Relaxed structures: Ni5InP

In Ni5InP, every In atom was replaced by Ga, Cd, Sn or Tl. Each began in the structure of Ni5InP, and the atoms and the lattice relaxed within its symmetry.

Ni5InP (P4/mmm), relaxed in PBEsol (our DFT code):
{"group": "P4/mmm", "cell": {"a": 3.642, "c": 6.338}, "sites": [["In", "1c", 0.5, 0.5, 0], ["Ni", "1a", 0, 0, 0], ["Ni", "4i", 0, 0.5, 0.3004], ["P", "1b", 0, 0, 0.5]]}

Ni5InP (P4/mmm), relaxed in LDA (VASP):
{"group": "P4/mmm", "cell": {"a": 3.611, "c": 6.281}, "sites": [["In", "1c", 0.5, 0.5, 0], ["Ni", "1a", 0, 0, 0], ["Ni", "4i", 0, 0.5, 0.2995], ["P", "1b", 0, 0, 0.5]]}

Ni5InP (P4/mmm), relaxed in OFR2 (VASP):
{"group": "P4/mmm", "cell": {"a": 3.644, "c": 6.35}, "sites": [["In", "1c", 0.5, 0.5, 0], ["Ni", "1a", 0, 0, 0], ["Ni", "4i", 0, 0.5, 0.2997], ["P", "1b", 0, 0, 0.5]]}

Ni5InP (P4/mmm), relaxed in r2SCAN+rVV10 (our DFT code):
{"group": "P4/mmm", "cell": {"a": 3.64, "c": 6.345}, "sites": [["In", "1c", 0.5, 0.5, 0], ["Ni", "1a", 0, 0, 0], ["Ni", "4i", 0, 0.5, 0.3001], ["P", "1b", 0, 0, 0.5]]}

Ni5InP (P4/mmm), relaxed in HSE06 (our DFT code):
{"group": "P4/mmm", "cell": {"a": 3.639, "c": 6.39}, "sites": [["In", "1c", 0.5, 0.5, 0], ["Ni", "1a", 0, 0, 0], ["Ni", "4i", 0, 0.5, 0.302], ["P", "1b", 0, 0, 0.5]]}

Ni5InP (P4/mmm), relaxed in HSE12s+SOC (our DFT code):
{"group": "P4/mmm", "cell": {"a": 3.621, "c": 6.392}, "sites": [["In", "1c", 0.5, 0.5, 0], ["Ni", "1a", 0, 0, 0], ["Ni", "4i", 0, 0.5, 0.3022], ["P", "1b", 0, 0, 0.5]]}

Ni5GaP (P4/mmm), relaxed in LDA (VASP):
{"group": "P4/mmm", "cell": {"a": 3.537, "c": 6.089}, "sites": [["Ga", "1c", 0.5, 0.5, 0], ["Ni", "1a", 0, 0, 0], ["Ni", "4i", 0, 0.5, 0.2874], ["P", "1b", 0, 0, 0.5]]}

Ni5GaP (P4/mmm), relaxed in OFR2 (VASP):
{"group": "P4/mmm", "cell": {"a": 3.566, "c": 6.143}, "sites": [["Ga", "1c", 0.5, 0.5, 0], ["Ni", "1a", 0, 0, 0], ["Ni", "4i", 0, 0.5, 0.2872], ["P", "1b", 0, 0, 0.5]]}

Ni5GaP (P4/mmm), relaxed in HSE12s+SOC (our DFT code):
{"group": "P4/mmm", "cell": {"a": 3.548, "c": 6.186}, "sites": [["Ga", "1c", 0.5, 0.5, 0], ["Ni", "1a", 0, 0, 0], ["Ni", "4i", 0, 0.5, 0.2904], ["P", "1b", 0, 0, 0.5]]}

Ni5CdP (P4/mmm), relaxed in r2SCAN (our DFT code):
{"group": "P4/mmm", "cell": {"a": 3.633, "c": 6.417}, "sites": [["Cd", "1c", 0.5, 0.5, 0], ["Ni", "1a", 0, 0, 0], ["Ni", "4i", 0, 0.5, 0.3017], ["P", "1b", 0, 0, 0.5]]}

Ni5CdP (P4/mmm), relaxed in PBEsol (our DFT code):
{"group": "P4/mmm", "cell": {"a": 3.626, "c": 6.362}, "sites": [["Cd", "1c", 0.5, 0.5, 0], ["Ni", "1a", 0, 0, 0], ["Ni", "4i", 0, 0.5, 0.301], ["P", "1b", 0, 0, 0.5]]}

Ni5CdP (P4/mmm), relaxed in LDA (VASP):
{"group": "P4/mmm", "cell": {"a": 3.599, "c": 6.305}, "sites": [["Cd", "1c", 0.5, 0.5, 0], ["Ni", "1a", 0, 0, 0], ["Ni", "4i", 0, 0.5, 0.3003], ["P", "1b", 0, 0, 0.5]]}

Ni5CdP (P4/mmm), relaxed in OFR2 (VASP):
{"group": "P4/mmm", "cell": {"a": 3.629, "c": 6.389}, "sites": [["Cd", "1c", 0.5, 0.5, 0], ["Ni", "1a", 0, 0, 0], ["Ni", "4i", 0, 0.5, 0.3009], ["P", "1b", 0, 0, 0.5]]}

Ni5CdP (P4/mmm), relaxed in r2SCAN+rVV10 (our DFT code):
{"group": "P4/mmm", "cell": {"a": 3.621, "c": 6.388}, "sites": [["Cd", "1c", 0.5, 0.5, 0], ["Ni", "1a", 0, 0, 0], ["Ni", "4i", 0, 0.5, 0.3011], ["P", "1b", 0, 0, 0.5]]}

Ni5CdP (P4/mmm), relaxed in HSE06 (our DFT code):
{"group": "P4/mmm", "cell": {"a": 3.618, "c": 6.473}, "sites": [["Cd", "1c", 0.5, 0.5, 0], ["Ni", "1a", 0, 0, 0], ["Ni", "4i", 0, 0.5, 0.3045], ["P", "1b", 0, 0, 0.5]]}

Ni5CdP (P4/mmm), relaxed in HSE12s+SOC (our DFT code):
{"group": "P4/mmm", "cell": {"a": 3.602, "c": 6.482}, "sites": [["Cd", "1c", 0.5, 0.5, 0], ["Ni", "1a", 0, 0, 0], ["Ni", "4i", 0, 0.5, 0.3046], ["P", "1b", 0, 0, 0.5]]}

Ni5SnP (P4/mmm), relaxed in PBEsol (our DFT code):
{"group": "P4/mmm", "cell": {"a": 3.657, "c": 6.294}, "sites": [["Ni", "1a", 0, 0, 0], ["Ni", "4i", 0, 0.5, 0.2989], ["P", "1b", 0, 0, 0.5], ["Sn", "1c", 0.5, 0.5, 0]]}

Ni5SnP (P4/mmm), relaxed in LDA (VASP):
{"group": "P4/mmm", "cell": {"a": 3.629, "c": 6.24}, "sites": [["Ni", "1a", 0, 0, 0], ["Ni", "4i", 0, 0.5, 0.2984], ["P", "1b", 0, 0, 0.5], ["Sn", "1c", 0.5, 0.5, 0]]}

Ni5SnP (P4/mmm), relaxed in OFR2 (VASP):
{"group": "P4/mmm", "cell": {"a": 3.657, "c": 6.309}, "sites": [["Ni", "1a", 0, 0, 0], ["Ni", "4i", 0, 0.5, 0.2983], ["P", "1b", 0, 0, 0.5], ["Sn", "1c", 0.5, 0.5, 0]]}

Ni5SnP (P4/mmm), relaxed in r2SCAN+rVV10 (our DFT code):
{"group": "P4/mmm", "cell": {"a": 3.655, "c": 6.298}, "sites": [["Ni", "1a", 0, 0, 0], ["Ni", "4i", 0, 0.5, 0.2985], ["P", "1b", 0, 0, 0.5], ["Sn", "1c", 0.5, 0.5, 0]]}

Ni5SnP (P4/mmm), relaxed in HSE06 (our DFT code):
{"group": "P4/mmm", "cell": {"a": 3.641, "c": 6.369}, "sites": [["Ni", "1a", 0, 0, 0], ["Ni", "4i", 0, 0.5, 0.3008], ["P", "1b", 0, 0, 0.5], ["Sn", "1c", 0.5, 0.5, 0]]}

Ni5SnP (P4/mmm), relaxed in HSE12s+SOC (our DFT code):
{"group": "P4/mmm", "cell": {"a": 3.625, "c": 6.361}, "sites": [["Ni", "1a", 0, 0, 0], ["Ni", "4i", 0, 0.5, 0.301], ["P", "1b", 0, 0, 0.5], ["Sn", "1c", 0.5, 0.5, 0]]}

Ni5TlP (P4/mmm), relaxed in PBEsol (our DFT code):
{"group": "P4/mmm", "cell": {"a": 3.663, "c": 6.409}, "sites": [["Ni", "1a", 0, 0, 0], ["Ni", "4i", 0, 0.5, 0.3041], ["P", "1b", 0, 0, 0.5], ["Tl", "1c", 0.5, 0.5, 0]]}

Ni5TlP (P4/mmm), relaxed in LDA (VASP):
{"group": "P4/mmm", "cell": {"a": 3.633, "c": 6.351}, "sites": [["Ni", "1a", 0, 0, 0], ["Ni", "4i", 0, 0.5, 0.3034], ["P", "1b", 0, 0, 0.5], ["Tl", "1c", 0.5, 0.5, 0]]}

Ni5TlP (P4/mmm), relaxed in OFR2 (VASP):
{"group": "P4/mmm", "cell": {"a": 3.664, "c": 6.422}, "sites": [["Ni", "1a", 0, 0, 0], ["Ni", "4i", 0, 0.5, 0.3037], ["P", "1b", 0, 0, 0.5], ["Tl", "1c", 0.5, 0.5, 0]]}

Ni5TlP (P4/mmm), relaxed in r2SCAN+rVV10 (our DFT code):
{"group": "P4/mmm", "cell": {"a": 3.662, "c": 6.417}, "sites": [["Ni", "1a", 0, 0, 0], ["Ni", "4i", 0, 0.5, 0.304], ["P", "1b", 0, 0, 0.5], ["Tl", "1c", 0.5, 0.5, 0]]}

Ni5TlP (P4/mmm), relaxed in HSE06 (our DFT code):
{"group": "P4/mmm", "cell": {"a": 3.659, "c": 6.473}, "sites": [["Ni", "1a", 0, 0, 0], ["Ni", "4i", 0, 0.5, 0.306], ["P", "1b", 0, 0, 0.5], ["Tl", "1c", 0.5, 0.5, 0]]}

Ni5TlP (P4/mmm), relaxed in HSE12s+SOC (our DFT code):
{"group": "P4/mmm", "cell": {"a": 3.638, "c": 6.474}, "sites": [["Ni", "1a", 0, 0, 0], ["Ni", "4i", 0, 0.5, 0.306], ["P", "1b", 0, 0, 0.5], ["Tl", "1c", 0.5, 0.5, 0]]}

Ni5CdP (P4/mmm), held on the lattice of Ni5InP, relaxed in r2SCAN (our DFT code):
{"group": "P4/mmm", "cell": {"a": 3.652, "c": 6.368}, "sites": [["Cd", "1c", 0.5, 0.5, 0], ["Ni", "1a", 0, 0, 0], ["Ni", "4i", 0, 0.5, 0.3014], ["P", "1b", 0, 0, 0.5]]}

Ni5CdP (P4/mmm), held on the lattice of Ni5InP, relaxed in PBEsol (our DFT code):
{"group": "P4/mmm", "cell": {"a": 3.642, "c": 6.338}, "sites": [["Cd", "1c", 0.5, 0.5, 0], ["Ni", "1a", 0, 0, 0], ["Ni", "4i", 0, 0.5, 0.3009], ["P", "1b", 0, 0, 0.5]]}

Ni5CdP (P4/mmm), held on the lattice of Ni5InP, relaxed in LDA (VASP):
{"group": "P4/mmm", "cell": {"a": 3.612, "c": 6.281}, "sites": [["Cd", "1c", 0.5, 0.5, 0], ["Ni", "1a", 0, 0, 0], ["Ni", "4i", 0, 0.5, 0.3002], ["P", "1b", 0, 0, 0.5]]}

Ni5CdP (P4/mmm), held on the lattice of Ni5InP, relaxed in OFR2 (VASP):
{"group": "P4/mmm", "cell": {"a": 3.644, "c": 6.35}, "sites": [["Cd", "1c", 0.5, 0.5, 0], ["Ni", "1a", 0, 0, 0], ["Ni", "4i", 0, 0.5, 0.3007], ["P", "1b", 0, 0, 0.5]]}

Ni5CdP (P4/mmm), held on the lattice of Ni5InP, relaxed in r2SCAN+rVV10 (our DFT code):
{"group": "P4/mmm", "cell": {"a": 3.64, "c": 6.345}, "sites": [["Cd", "1c", 0.5, 0.5, 0], ["Ni", "1a", 0, 0, 0], ["Ni", "4i", 0, 0.5, 0.3008], ["P", "1b", 0, 0, 0.5]]}

Ni5CdP (P4/mmm), held on the lattice of Ni5InP, relaxed in HSE06 (our DFT code):
{"group": "P4/mmm", "cell": {"a": 3.639, "c": 6.391}, "sites": [["Cd", "1c", 0.5, 0.5, 0], ["Ni", "1a", 0, 0, 0], ["Ni", "4i", 0, 0.5, 0.3037], ["P", "1b", 0, 0, 0.5]]}

Ni5CdP (P4/mmm), held on the lattice of Ni5InP, relaxed in HSE12s+SOC (our DFT code):
{"group": "P4/mmm", "cell": {"a": 3.621, "c": 6.393}, "sites": [["Cd", "1c", 0.5, 0.5, 0], ["Ni", "1a", 0, 0, 0], ["Ni", "4i", 0, 0.5, 0.3038], ["P", "1b", 0, 0, 0.5]]}
